Relaxed surfaces of CsS3Se3 (P-1)

Miller indices refer to the conventional cell with roughly a = 6.1 Å, b = 5.4 Å, c = 29.0 Å, alpha = 104.0°, beta = 96.5°, gamma = 69.8°. A slab's termination, or an adsorbate's site, needn't be the most stable one. Unless it was free, the lattice is the bulk crystal's, which may come from another functional.

A (010) slab (20 Cs, 60 S and 60 Se atoms), relaxed in r2SCAN+rVV10:
140
Lattice="6.1047 0 0 -3.3414 28.7036 0 0 0 41.7992" pbc="T T F"
Cs 0.312 5.279 8.616
Cs -1.525 19.878 9.052
Se -2.272 27.762 9.205
Se -0.823 13.335 9.303
Se 1.783 1.148 10.008
S 3.426 4.417 9.963
S 2.043 7.95 10.01
S 1.473 18.72 10.021
Se -0.033 15.342 10.225
Se 5.79 2.227 10.363
S 4.07 7.69 10.389
S 1.562 20.737 10.388
Se 4.047 16.535 10.603
S -1.419 23.092 10.943
Se 4.413 12.192 11.14
Se -3.058 26.726 11.138
S 4.244 5.785 11.244
Se 0.921 27.805 11.402
Se 2.373 13.389 11.473
S -0.613 24.794 11.697
S 1.019 8.286 11.771
S 0.782 10.283 12.037
Se 4.979 1.161 12.327
S 1.001 21.23 12.294
S -1.121 21.557 12.268
Se 3.171 15.373 12.491
Cs 2.018 3.718 13.102
Cs 0.548 17.904 13.323
Cs 2.514 24.164 13.612
Cs 3.835 9.608 13.674
Se -0.407 26.625 14.348
Se 1.238 12.192 14.377
S 3.62 19.388 14.725
S 5.214 3.087 14.94
S 3.588 17.358 14.92
S -0.684 6.395 15.051
S 3.349 6.347 15.181
Se 0.35 28.688 15.254
Se 2.005 14.194 15.431
Se 1.602 1.109 15.519
Se -0.015 15.422 15.741
S 0.38 22.065 15.76
S -0.013 4.632 15.94
Se 0.268 11.075 16.234
Se -1.254 25.576 16.292
Se 4.362 12.32 16.515
S 3.066 20.238 16.521
Se 2.759 26.705 16.533
S 0.991 20.303 16.673
S 1.223 23.605 16.799
S 2.734 7.02 17.034
S 2.721 9.061 17.013
Se 0.744 0.057 17.453
Se -0.984 14.304 17.589
Cs 3.913 2.737 18.118
Cs 2.525 17.071 18.262
Cs -0.356 8.366 18.577
Cs -1.684 22.783 18.64
Se 3.152 11.113 19.329
Se 1.471 25.467 19.377
S -0.562 18.406 19.702
S -0.539 16.372 19.862
S 1.033 1.951 20.01
S 1.225 5.247 20.147
S 5.257 5.208 20.294
Se 2.239 27.512 20.309
Se 3.923 13.097 20.39
Se 0.169 28.688 20.507
Se 1.937 14.389 20.629
S 2.176 20.918 20.766
S 1.899 3.486 21.034
Se 2.138 10.015 21.17
Se 0.565 24.42 21.292
Se 0.152 11.308 21.409
S -1.182 19.197 21.505
Se -1.505 25.596 21.491
S 2.85 19.157 21.652
S 3.042 22.453 21.789
S 4.614 8.032 21.938
S 4.637 5.998 22.098
Se -0.737 27.64 22.422
Se 0.923 13.292 22.471
Cs 5.759 1.621 23.16
Cs -1.674 16.038 23.223
Cs 1.55 7.333 23.538
Cs 0.162 21.667 23.681
Se -1.046 10.1 24.21
Se -2.774 24.347 24.346
S 1.354 15.343 24.786
S 1.341 17.384 24.765
S 2.851 0.799 25.001
S 3.084 4.101 25.126
S 1.009 4.166 25.278
Se -0.287 12.084 25.284
Se -2.026 26.403 25.266
Se 1.987 27.531 25.507
Se 3.807 13.329 25.565
S -2.016 19.773 25.859
S 3.695 2.339 26.039
Se 4.09 8.982 26.059
Se 2.473 23.295 26.281
Se 2.07 10.21 26.368
Se 0.384 24.419 26.545
S 0.726 18.057 26.619
S -1.346 18.009 26.748
S 0.487 7.047 26.879
S -1.139 21.317 26.859
S 0.455 5.016 27.074
Se 2.837 12.212 27.422
Se 1.141 26.483 27.451
Cs 0.24 14.797 28.125
Cs 1.561 0.24 28.187
Cs 3.527 6.5 28.476
Cs 2.057 20.687 28.697
Se 0.904 9.031 29.309
S 5.196 2.847 29.531
S 3.074 3.174 29.505
Se -0.904 23.244 29.473
S 3.293 14.121 29.762
S 3.056 16.118 30.028
S 1.347 28.314 30.102
Se 1.702 11.016 30.326
Se -0.188 25.303 30.398
S -0.17 18.62 30.555
Se -0.338 12.212 30.659
Se -2.313 26.381 30.662
S 5.494 1.312 30.856
Se 0.028 7.87 31.196
S 2.513 3.667 31.411
S 0.004 16.714 31.41
Se -1.715 22.177 31.437
Se 4.108 9.062 31.574
S 2.602 5.684 31.778
S 2.031 16.454 31.789
S 0.649 19.987 31.836
Se 2.292 23.257 31.791
Se -1.207 11.069 32.496
Se 3.006 25.346 32.595
Cs -0.504 4.526 32.747
Cs 3.763 19.125 33.184

A (10-1) slab (8 Cs, 24 S and 24 Se atoms), relaxed in r2SCAN+rVV10 with the first 25 atoms held:
56
Lattice="5.4095 0 0 -0.6532 28.4414 0 0 0 30.1635" pbc="T T F"
Se 4.292 12.64 12.754
Se 4.613 1.138 13.308
Cs 1.236 18.142 13.466
Se 4.653 27.318 13.5
S 1.631 5.24 13.847
S 2.587 3.464 14.141
Se 2.717 11.678 14.243
S 3.012 6.745 14.274
S 3.837 20.753 14.65
Se 4.131 15.82 14.681
S 4.261 24.034 14.783
S -0.192 22.258 15.077
Se 2.196 0.18 15.424
Cs 0.203 9.357 15.458
Se 2.236 26.36 15.616
S 3.63 6.419 16.229
Se 2.557 14.858 16.17
Se 3.398 12.639 16.317
Cs 0.134 3.427 16.53
S 0.679 17.264 16.851
S 1.192 19.233 17.016
Se 0.567 25.519 17.065
Se 2.964 1.037 17.516
S 2.34 7.322 17.565
S 2.853 9.291 17.73
S -0.085 5.824 8.223
S 0.82 4.041 8.49
S 1.202 7.348 8.811
Se 0.3 1.285 9.734
Cs 3.551 9.987 9.939
Se 0.162 27.406 9.937
Cs 3.607 4.294 10.824
S 1.597 7.144 10.848
S 4.025 18.007 11.315
S 4.464 19.975 11.332
Se 3.964 26.526 11.383
Se 0.923 2.005 11.919
S 0.233 8.173 12.011
S 0.776 10.145 12.051
Cs 1.41 24.044 12.549
Se 3.523 14.867 12.585
S 3.243 20.99 12.646
Cs 3.052 22.971 17.953
S -0.264 20.224 18.088
Se 0.11 13.826 18.297
Se 0.949 11.577 18.445
Se 1.436 0.119 19.029
Cs 3.355 17.222 19.056
Se 1.267 26.227 19.22
Se 4.824 10.616 19.958
S 0.04 20.187 20.152
S 0.41 23.522 20.276
Se 0.793 14.77 20.362
S 1.295 21.75 20.687
Se 4.78 13.704 21.896
Se 0.231 11.544 21.983
